Relaxed surfaces of Sc6Se2S3 (C2/m)

Miller indices refer to the conventional cell with roughly a = 6.4 Å, b = 11.1 Å, c = 6.5 Å, beta = 109.3°. A slab's termination, or an adsorbate's site, needn't be the most stable one. Unless it was free, the lattice is the bulk crystal's, which may come from another functional.

A (10-1) slab with N added as an adsorbate (1 N, 9 S, 18 Sc and 6 Se atoms), relaxed in RPBE with the first 22 atoms held:
34
Lattice="7.5489 0 0 0 11.2364 0 0 0 20.4444" pbc="T T F"
Se 7.521 1.912 5.989
Se 7.521 9.325 5.989
S 3.758 5.618 6.108
S 3.722 1.85 6.267
S 3.722 9.386 6.267
Sc 1.972 3.716 6.43
Sc 1.972 7.521 6.43
Sc 5.55 0 6.54
Sc 5.523 3.729 6.515
Sc 5.523 7.508 6.515
Sc 1.902 0 6.94
Sc 7.466 1.845 8.944
Sc 3.864 5.618 8.866
Sc 7.466 9.392 8.944
S 5.618 0 8.972
Sc 3.77 1.845 9
S 5.618 3.689 8.972
Se 1.844 3.783 8.972
Se 1.844 7.453 8.972
S 5.618 7.548 8.972
Sc 3.77 9.392 9
Sc 7.372 5.618 9.078
Sc 1.753 0.001 11.018
Sc 5.826 0 11.389
Sc 5.416 4.045 11.407
N 3.775 5.618 11.438
Sc 5.416 7.191 11.407
Sc 2.182 4.065 11.494
Sc 2.182 7.172 11.493
S 0.032 1.886 11.63
S 0.034 9.35 11.63
S 7.537 5.618 11.803
Se 3.762 1.898 11.923
Se 3.763 9.338 11.924

A (10-1) slab (9 S, 18 Sc and 6 Se atoms), relaxed in RPBE with the first 22 atoms held:
33
Lattice="7.5489 0 0 0 11.2364 0 0 0 20.4444" pbc="T T F"
Se 7.521 1.912 5.989
Se 7.521 9.325 5.989
S 3.758 5.618 6.108
S 3.722 1.85 6.267
S 3.722 9.386 6.267
Sc 1.972 3.716 6.43
Sc 1.972 7.521 6.43
Sc 5.55 0 6.54
Sc 5.523 3.729 6.515
Sc 5.523 7.508 6.515
Sc 1.902 0 6.94
Sc 7.466 1.845 8.944
Sc 3.864 5.618 8.866
Sc 7.466 9.392 8.944
S 5.618 0 8.972
Sc 3.77 1.845 9
S 5.618 3.689 8.972
Se 1.844 3.783 8.972
Se 1.844 7.453 8.972
S 5.618 7.548 8.972
Sc 3.77 9.392 9
Sc 7.372 5.618 9.078
Sc 1.795 0.001 11.017
Sc 5.682 0 11.405
Sc 5.722 3.726 11.43
Sc 5.722 7.509 11.43
Sc 1.719 3.718 11.514
Sc 1.719 7.519 11.514
S 7.516 1.844 11.685
S 7.518 9.392 11.684
S 7.483 5.618 11.829
Se 3.72 1.916 11.958
Se 3.721 9.32 11.958

A (131) slab with N added as an adsorbate (1 N, 9 S, 18 Sc and 6 Se atoms), relaxed in RPBE with the first 22 atoms held:
34
Lattice="8.4388 0 0 3.4827 10.0733 0 0 0 20.4088" pbc="T T F"
Se 6.425 6.267 5.962
Se 4.725 9.697 5.97
S 4.684 1.288 6.134
S 2.975 4.64 6.214
S 9.824 7.967 6.264
Sc 7.111 0.334 6.425
Sc 5.385 3.807 6.405
Sc 2.23 2.146 6.496
Sc 9.031 5.534 6.545
Sc 7.314 8.845 6.479
Sc 3.842 7.11 6.929
Sc 4.574 1.225 8.874
Se 5.541 3.775 8.946
Sc 6.421 6.37 8.911
S 7.332 8.815 8.927
Sc 4.838 9.659 8.931
Se 7.191 0.445 8.963
S 2.147 2.11 8.954
Sc 8.158 2.995 9.035
Sc 2.938 4.634 8.978
S 8.883 5.478 8.982
Sc 9.794 7.923 8.997
Sc 3.99 7.204 10.986
Sc 7.321 9.086 11.347
N 4.624 1.255 11.387
Sc 2.53 1.892 11.383
Sc 8.749 5.442 11.421
Sc 6.674 0.6 11.478
Sc 5.341 3.398 11.455
S 6.348 6.352 11.603
S 4.817 9.679 11.641
S 7.9 2.906 11.767
Se 2.957 4.586 11.916
Se 9.81 8.011 11.926

A (131) slab (9 S, 18 Sc and 6 Se atoms), relaxed in RPBE with the first 22 atoms held:
33
Lattice="8.4388 0 0 3.4827 10.0733 0 0 0 20.4088" pbc="T T F"
Se 6.425 6.267 5.962
Se 4.725 9.697 5.97
S 4.684 1.288 6.134
S 2.975 4.64 6.214
S 9.824 7.967 6.264
Sc 7.111 0.334 6.425
Sc 5.385 3.807 6.405
Sc 2.23 2.146 6.496
Sc 9.031 5.534 6.545
Sc 7.314 8.845 6.479
Sc 3.842 7.11 6.929
Sc 4.574 1.225 8.874
Se 5.541 3.775 8.946
Sc 6.421 6.37 8.911
S 7.332 8.815 8.927
Sc 4.838 9.659 8.931
Se 7.191 0.445 8.963
S 2.147 2.11 8.954
Sc 8.158 2.995 9.035
Sc 2.938 4.634 8.978
S 8.883 5.478 8.982
Sc 9.794 7.923 8.997
Sc 3.931 7.179 10.988
Sc 2.06 2.075 11.413
Sc 8.899 5.447 11.429
Sc 7.179 8.754 11.364
Sc 7.344 0.41 11.503
Sc 5.619 3.883 11.484
S 6.389 6.323 11.644
S 4.799 9.653 11.696
S 8.046 2.931 11.772
Se 3.048 4.591 11.942
Se 9.781 8.025 11.95

A (10-1) slab (12 S, 24 Sc and 8 Se atoms), relaxed in r2SCAN:
44
Lattice="7.4596 0 0 0 11.0924 0 0 0 22.9956" pbc="T T F"
Se 7.398 1.912 7.254
Se 7.398 9.18 7.254
S 3.678 1.845 7.406
S 3.66 5.546 7.355
S 3.678 9.247 7.406
Sc 1.935 3.659 7.709
Sc 1.935 7.433 7.709
Sc 5.464 0 7.785
Sc 5.428 3.708 7.763
Sc 5.428 7.384 7.763
Sc 1.871 0 7.975
Sc 3.732 1.805 10.034
Sc 3.777 5.546 9.998
Sc 3.732 9.287 10.034
Sc 7.355 1.837 10.114
Sc 7.355 9.255 10.114
Sc 7.265 5.546 10.161
S 5.566 0 10.274
S 5.514 3.649 10.265
Se 1.823 3.727 10.284
Se 1.823 7.366 10.284
S 5.514 7.444 10.265
Se 3.631 1.82 12.712
S 7.4 1.898 12.731
S 7.348 5.546 12.721
S 7.4 9.195 12.731
Se 3.631 9.273 12.712
Sc 5.65 0 12.835
Sc 5.559 3.709 12.881
Sc 5.559 7.383 12.881
Sc 1.678 0 12.998
Sc 1.723 3.741 12.961
Sc 1.723 7.351 12.961
Sc 3.584 5.546 15.021
Sc 0.026 1.838 15.233
Sc 7.45 5.546 15.211
Sc 0.026 9.255 15.233
Sc 3.52 1.887 15.286
Sc 3.52 9.206 15.286
S 1.795 0 15.641
S 1.776 3.701 15.589
S 1.776 7.392 15.589
Se 5.516 3.634 15.741
Se 5.516 7.458 15.741

A (10-1) slab with S6Sc12 beyond the crystal's formula (30 S, 60 Sc and 16 Se atoms), relaxed in r2SCAN:
106
Lattice="11.0924 0 0 0 14.9192 0 0 0 25.629" pbc="T T F"
Se 1.929 0.085 7.294
Se 9.205 0.076 7.288
Se 9.265 7.493 7.3
S 1.855 11.19 7.42
S 5.555 11.231 7.377
S 9.269 3.799 7.508
S 1.864 3.89 7.494
S 5.563 3.861 7.47
S 9.266 11.222 7.469
Sc 3.651 12.97 7.72
Sc 7.458 12.986 7.72
Sc 0.032 2.024 7.827
Sc 3.705 2.082 7.819
Sc 7.4 2.082 7.782
Sc 3.732 5.652 7.778
Sc 0.005 9.431 7.835
Sc 3.723 9.416 7.76
Sc 7.407 9.408 7.769
Sc 0.023 13.044 8.012
Sc 7.482 5.583 8.126
Sc 11.034 5.592 8.144
Sc 5.557 11.131 10.026
Sc 9.262 0.132 10.142
Sc 1.858 3.742 10.133
Sc 5.618 3.74 10.135
Sc 9.244 3.762 10.133
Sc 5.567 7.635 10.112
Sc 1.817 11.154 10.073
Sc 9.287 11.173 10.102
Sc 1.86 0.144 10.168
Sc 5.552 0.21 10.207
S 7.444 1.93 10.227
Sc 9.222 7.549 10.152
Sc 1.884 7.589 10.151
S 3.69 9.4 10.227
S 7.445 9.407 10.227
S 11.089 1.937 10.295
S 3.694 1.981 10.31
Se 3.758 5.651 10.319
S 11.079 9.335 10.294
Se 3.722 13.102 10.283
Se 7.381 13.105 10.279
Sc 7.377 1.892 12.71
Sc 3.725 9.322 12.72
Sc 7.399 9.309 12.713
S 1.886 0.123 12.832
S 5.536 0.116 12.85
S 9.214 0.095 12.818
Sc 0.003 1.853 12.805
Se 1.837 3.82 12.833
Se 9.255 3.827 12.796
Sc 7.366 5.729 12.756
Sc 11.089 5.794 12.824
S 5.556 7.531 12.779
S 9.207 7.524 12.797
S 1.878 7.551 12.811
Sc 11.074 9.3 12.779
Se 1.839 11.275 12.804
Se 9.254 11.291 12.825
Sc 0.018 13.266 12.85
Sc 3.726 1.917 12.873
Sc 3.715 5.754 12.919
Sc 7.367 13.244 12.909
Sc 3.693 13.257 12.916
Se 7.335 1.995 15.31
S 0.003 5.71 15.334
S 7.398 5.665 15.319
Se 3.712 9.461 15.35
Se 7.37 9.463 15.346
S 0.013 13.231 15.335
S 3.649 5.716 15.402
Sc 5.541 7.436 15.422
S 3.647 13.158 15.402
S 7.403 13.166 15.402
Sc 5.525 0.011 15.517
Sc 1.871 0.098 15.477
Sc 9.209 0.058 15.478
Sc 1.849 3.885 15.496
Sc 5.474 3.906 15.494
Sc 9.234 3.904 15.496
Sc 1.83 7.514 15.487
Sc 9.233 7.502 15.461
Sc 1.805 11.393 15.527
Sc 5.535 11.435 15.603
Sc 9.276 11.412 15.556
Sc 0.059 2.054 17.485
Sc 3.611 2.063 17.503
Sc 11.069 9.521 17.617
Sc 3.693 5.565 17.847
Sc 7.387 5.564 17.81
Sc 11.061 5.623 17.802
Sc 11.087 13.135 17.794
Sc 7.36 1.995 17.851
Sc 3.635 9.58 17.909
Sc 7.442 9.596 17.909
Sc 7.37 13.15 17.869
Sc 3.685 13.158 17.86
S 1.823 3.847 18.121
S 9.228 3.756 18.135
S 5.53 3.785 18.159
S 1.826 11.344 18.16
S 9.237 11.376 18.209
Se 1.828 0.154 18.329
Se 1.887 7.571 18.341
Se 9.163 7.561 18.335
S 5.538 11.335 18.252

A (10-1) slab with S6Sc12 beyond the crystal's formula (30 S, 60 Sc and 16 Se atoms), relaxed in r2SCAN:
106
Lattice="7.4596 0 0 0 22.1848 0 0 0 25.629" pbc="T T F"
Se 7.408 1.882 7.276
Se 7.399 9.309 7.307
Se 7.398 20.253 7.3
S 3.661 5.577 7.355
S 3.652 1.827 7.454
S 3.669 9.298 7.493
S 3.633 12.982 7.466
S 3.613 16.626 7.501
S 3.672 20.317 7.484
Sc 1.921 3.685 7.705
Sc 5.428 3.701 7.729
Sc 5.436 7.442 7.739
Sc 1.909 7.477 7.723
Sc 1.817 14.795 7.792
Sc 5.429 18.456 7.804
Sc 5.467 22.168 7.809
Sc 5.435 11.138 7.862
Sc 5.439 14.808 7.858
Sc 1.884 11.114 8.076
Sc 1.882 18.547 8.133
Sc 1.853 22.106 8.094
Sc 3.795 5.548 10.002
Sc 3.755 1.809 10.083
Sc 7.327 1.836 10.132
Sc 7.261 5.552 10.146
Sc 3.72 9.318 10.119
Sc 3.722 12.95 10.13
Sc 3.707 20.312 10.113
Sc 7.362 20.292 10.137
S 5.525 3.656 10.192
S 5.52 7.466 10.212
Sc 7.349 9.287 10.166
Sc 7.306 12.998 10.181
Sc 7.273 16.636 10.154
Sc 3.707 16.711 10.161
S 5.523 18.513 10.24
Se 1.821 3.716 10.269
Se 1.821 7.377 10.294
S 5.549 11.12 10.332
Se 1.8 14.84 10.33
S 5.554 22.132 10.271
S 5.463 14.82 10.352
Sc 5.596 3.697 12.699
Sc 5.592 7.396 12.726
Sc 1.729 18.434 12.731
Sc 5.589 18.471 12.704
Se 3.642 1.826 12.796
S 7.368 1.86 12.798
S 7.366 5.546 12.814
S 7.365 9.232 12.831
Se 3.631 9.266 12.833
Sc 5.608 11.108 12.837
Se 3.641 12.942 12.845
S 7.335 12.999 12.845
S 7.366 16.639 12.814
Se 3.631 20.335 12.784
S 7.397 20.278 12.784
Sc 1.664 22.17 12.792
Sc 5.622 22.158 12.768
Sc 1.681 3.697 12.903
Sc 1.676 7.396 12.93
Sc 1.65 11.119 12.861
Sc 1.684 14.806 12.925
Sc 5.544 14.843 12.897
Se 5.452 3.715 15.335
Se 5.472 18.437 15.299
S 1.81 18.457 15.277
S 1.724 22.157 15.297
S 1.753 3.626 15.417
S 1.748 7.437 15.437
Se 5.451 7.377 15.36
S 1.718 11.146 15.358
S 1.75 14.764 15.389
Sc 7.426 20.279 15.448
Sc 3.553 1.774 15.51
Sc 7.383 1.805 15.463
Sc 0.011 5.54 15.483
Sc 3.517 9.284 15.546
Sc 7.405 9.256 15.497
Sc 3.565 12.965 15.516
Sc 7.37 12.985 15.492
Sc 3.566 16.566 15.468
Sc 7.459 16.641 15.475
Sc 3.551 20.327 15.499
Sc 3.478 5.544 15.627
Sc 5.419 11.172 17.535
Sc 5.391 14.73 17.496
Sc 5.389 22.163 17.552
Sc 1.805 11.11 17.82
Sc 1.844 14.822 17.824
Sc 1.834 18.469 17.771
Sc 5.456 18.482 17.837
Sc 1.838 22.139 17.767
Sc 5.364 3.616 17.906
Sc 1.836 3.65 17.89
Sc 1.844 7.391 17.9
Sc 5.352 7.408 17.924
S 3.604 1.794 18.136
S 3.6 12.96 18.145
S 3.66 16.651 18.128
S 3.621 9.266 18.175
S 3.639 20.295 18.163
Se 7.333 1.783 18.322
S 3.611 5.515 18.274
Se 7.334 13.024 18.329
Se 7.325 9.21 18.352

A (10-1) slab with S3Sc6 beyond the crystal's formula (24 S, 48 Sc and 14 Se atoms), relaxed in r2SCAN:
86
Lattice="11.0924 0 0 0 14.9192 0 0 0 22.9956" pbc="T T F"
Se 1.921 0.063 7.24
Se 9.187 0.065 7.254
Se 9.249 7.515 7.274
S 9.239 3.788 7.413
S 1.841 3.858 7.376
S 5.527 3.851 7.364
S 1.859 11.162 7.377
S 5.544 11.228 7.361
S 9.263 11.222 7.43
Sc 7.374 2.044 7.75
Sc 3.687 2.079 7.742
Sc 3.651 5.627 7.745
Sc 7.444 5.555 7.711
Sc 3.64 12.938 7.701
Sc 7.445 12.966 7.699
Sc 0.012 2.02 7.769
Sc 0.001 9.444 7.823
Sc 3.729 9.411 7.798
Sc 7.404 9.47 7.775
Sc 0.017 13.024 7.949
Sc 11.069 5.573 8
Sc 1.806 3.738 10.012
Sc 5.545 3.701 9.995
Sc 9.297 3.734 10.034
Sc 5.551 11.134 9.996
Sc 1.815 11.167 10.021
Sc 9.3 11.185 10.049
Sc 1.845 0.099 10.091
Sc 9.251 0.111 10.099
Sc 5.548 0.193 10.137
Sc 1.863 7.583 10.127
Sc 5.526 7.645 10.118
Sc 9.272 7.557 10.135
S 3.648 1.947 10.249
S 7.44 1.953 10.247
S 0.004 1.888 10.268
Se 3.728 5.629 10.318
Se 7.369 5.642 10.29
S 0.001 9.352 10.308
S 3.674 9.42 10.305
S 7.45 9.395 10.281
Se 3.73 13.092 10.279
Se 7.372 13.093 10.271
S 1.872 0.045 12.691
S 5.545 0.112 12.688
S 9.189 0.07 12.714
Se 1.818 3.836 12.678
Se 9.269 3.823 12.706
S 1.899 7.517 12.746
S 9.198 7.512 12.749
S 5.542 7.577 12.727
Se 1.816 11.292 12.717
Se 9.267 11.291 12.725
Sc 0.02 1.82 12.878
Sc 3.683 1.882 12.868
Sc 7.367 1.907 12.861
Sc 11.09 9.272 12.858
Sc 3.702 9.366 12.905
Sc 7.387 9.354 12.896
Sc 7.339 13.199 12.946
Sc 3.74 5.727 12.984
Sc 7.342 5.731 12.962
Sc 0.001 5.764 13.001
Sc 3.731 13.217 12.974
Sc 11.088 13.25 12.999
Sc 5.57 3.891 14.995
Sc 5.529 11.36 15.047
Sc 5.545 0.02 15.173
Sc 1.817 0.053 15.198
Sc 5.534 7.445 15.227
Sc 9.265 7.421 15.246
Sc 9.234 14.914 15.221
Sc 1.896 3.838 15.251
Sc 9.195 3.909 15.285
Sc 1.859 7.386 15.254
Sc 1.907 11.445 15.295
Sc 9.194 11.418 15.297
S 0.019 5.614 15.632
S 3.705 5.607 15.62
S 7.4 5.677 15.583
S 0.002 13.156 15.634
S 3.687 13.222 15.619
S 7.376 13.162 15.566
Se 7.39 1.949 15.721
Se 7.452 9.4 15.741
Se 3.625 9.401 15.756

A (10-1) slab with S3Sc4Se2 beyond the crystal's formula (24 S, 46 Sc and 16 Se atoms), relaxed in r2SCAN:
86
Lattice="11.0924 0 0 0 14.9192 0 0 0 22.9956" pbc="T T F"
Se 9.203 7.478 7.211
Se 9.181 0.051 7.278
Se 1.927 7.523 7.258
Se 1.853 0.083 7.379
S 1.846 3.797 7.419
S 5.538 3.792 7.372
S 9.224 3.779 7.407
S 5.621 11.15 7.413
S 9.271 11.218 7.448
S 1.776 11.198 7.535
Sc 3.67 5.538 7.707
Sc 7.427 5.538 7.707
Sc 7.446 12.936 7.702
Sc 3.667 2.015 7.761
Sc 7.369 2.011 7.781
Sc 11.083 2.011 7.786
Sc 7.443 9.407 7.785
Sc 11.083 9.399 7.81
Sc 3.67 9.529 7.761
Sc 11.087 5.589 7.97
Sc 0.027 13.046 7.963
Sc 1.782 3.746 10.047
Sc 5.542 3.691 10.012
Sc 9.295 3.743 10.036
Sc 5.534 11.14 10.029
Sc 9.245 0.108 10.129
Sc 1.848 7.577 10.117
Sc 9.251 7.565 10.089
Sc 1.824 11.202 10.145
Sc 9.265 11.165 10.069
Se 3.71 13.123 10.097
Sc 1.851 0.13 10.153
Sc 5.532 0.203 10.176
Sc 5.551 7.65 10.162
S 11.085 1.897 10.273
S 3.649 1.964 10.262
S 7.437 1.957 10.282
Se 3.723 5.638 10.277
Se 7.366 5.63 10.285
S 0.01 9.368 10.29
S 3.652 9.412 10.25
S 7.435 9.398 10.273
Se 7.354 13.098 10.258
S 1.895 0.053 12.745
S 5.536 0.097 12.705
S 9.203 0.067 12.723
Se 1.823 3.827 12.719
Se 9.273 3.835 12.71
S 1.897 7.501 12.734
S 9.202 7.508 12.713
S 5.553 7.568 12.723
Se 9.285 11.286 12.738
Sc 11.087 1.815 12.833
Sc 0.014 9.262 12.82
Sc 3.695 9.334 12.843
Sc 3.698 1.888 12.879
Sc 7.388 1.899 12.907
Sc 3.764 5.719 12.949
Sc 7.394 9.357 12.866
Se 1.836 11.261 12.899
Sc 3.722 13.182 12.85
Sc 7.374 13.219 12.926
Sc 7.344 5.722 12.959
Sc 0.005 5.774 12.984
Sc 0.012 13.244 12.966
Sc 5.551 3.876 15.026
Sc 5.52 11.338 15.033
Sc 5.556 0.066 15.186
Sc 9.196 0.057 15.21
Sc 1.879 7.45 15.235
Sc 5.555 7.453 15.209
Sc 9.27 7.453 15.215
Sc 1.876 14.855 15.235
Sc 1.876 3.927 15.289
Sc 9.211 3.927 15.289
Sc 9.193 11.448 15.294
S 3.771 13.186 15.461
S 7.368 13.166 15.548
S 0.008 5.672 15.623
S 3.7 5.668 15.577
S 7.415 5.685 15.589
Se 3.693 9.381 15.617
S 11.018 13.233 15.582
Se 3.619 1.942 15.738
Se 7.458 9.414 15.718
Se 7.436 1.987 15.785

A (10-1) slab with S6Sc12 beyond the crystal's formula (15 S, 30 Sc and 6 Se atoms), relaxed in r2SCAN:
51
Lattice="7.4596 0 0 0 11.0924 0 0 0 25.629" pbc="T T F"
Se 7.391 9.277 7.353
S 3.603 1.875 7.485
S 3.61 5.567 7.508
S 3.672 9.272 7.545
Sc 1.821 3.725 7.779
Sc 5.43 7.413 7.817
Sc 5.431 0.035 7.872
Sc 5.418 3.719 7.851
Sc 1.869 7.499 8.15
Sc 1.869 11.036 8.163
Sc 3.738 1.855 10.133
Sc 7.28 1.902 10.169
Sc 3.701 5.625 10.165
Sc 7.272 5.561 10.154
Sc 3.709 9.25 10.156
Sc 7.343 9.237 10.176
Se 1.794 3.741 10.312
S 5.464 3.741 10.342
S 5.516 7.438 10.256
S 5.542 11.071 10.334
Sc 1.722 7.352 12.747
Sc 5.596 7.388 12.722
Sc 1.665 0.012 12.788
Se 3.646 1.846 12.822
S 7.338 1.887 12.82
S 7.366 5.546 12.814
Se 3.626 9.247 12.807
S 7.394 9.206 12.809
Sc 5.607 11.08 12.841
Sc 1.676 3.705 12.907
Sc 5.55 3.74 12.882
S 1.731 0.021 15.295
S 1.809 7.352 15.287
Se 5.479 7.352 15.317
S 1.757 3.654 15.373
Sc 3.564 1.843 15.473
Sc 7.389 1.855 15.453
Sc 0 5.532 15.475
Sc 3.571 5.467 15.464
Sc 3.535 9.237 15.496
Sc 7.452 9.19 15.46
Sc 5.403 0.057 17.466
Sc 5.403 3.594 17.479
Sc 1.843 3.68 17.812
Sc 1.855 7.374 17.778
Sc 5.451 7.367 17.85
Sc 1.842 11.058 17.757
S 3.6 1.821 18.084
S 3.663 5.525 18.121
S 3.669 9.218 18.144
Se 7.342 1.815 18.276

A (131) slab (12 S, 24 Sc and 8 Se atoms), relaxed in r2SCAN:
44
Lattice="8.3379 0 0 3.4533 9.953 0 0 0 22.9588" pbc="T T F"
Se 6.399 6.191 7.244
Se 4.711 9.613 7.247
S 2.976 4.569 7.344
S 4.662 1.285 7.394
S 9.715 7.902 7.386
Sc 7.035 0.343 7.702
Sc 2.245 2.135 7.75
Sc 5.352 3.762 7.705
Sc 8.978 5.485 7.771
Sc 7.265 8.763 7.755
Sc 3.811 7.028 7.954
Sc 4.565 1.223 10.022
Sc 2.911 4.568 9.986
Sc 9.661 7.839 10.011
Sc 8.094 2.963 10.114
Sc 6.363 6.307 10.093
Sc 4.811 9.573 10.108
Se 7.117 0.436 10.273
S 2.171 2.08 10.254
Se 5.49 3.733 10.285
S 8.786 5.426 10.257
S 7.253 8.737 10.258
S 8.052 2.916 12.701
Se 3.01 4.609 12.674
S 6.33 6.262 12.705
Se 9.722 7.906 12.686
S 4.7 9.558 12.701
Sc 8.744 5.379 12.844
Sc 7.177 0.503 12.948
Sc 2.137 2.035 12.866
Sc 3.935 7.119 12.937
Sc 7.143 8.722 12.851
Sc 5.589 3.774 12.973
Sc 4.69 1.314 15.005
Sc 7.86 2.857 15.187
Sc 6.256 6.207 15.209
Sc 4.689 9.532 15.204
Sc 3.149 4.58 15.254
Sc 9.803 7.999 15.257
S 7.124 0.439 15.573
S 5.524 3.773 15.615
S 3.838 7.057 15.565
Se 2.102 2.151 15.715
Se 7.243 8.682 15.712
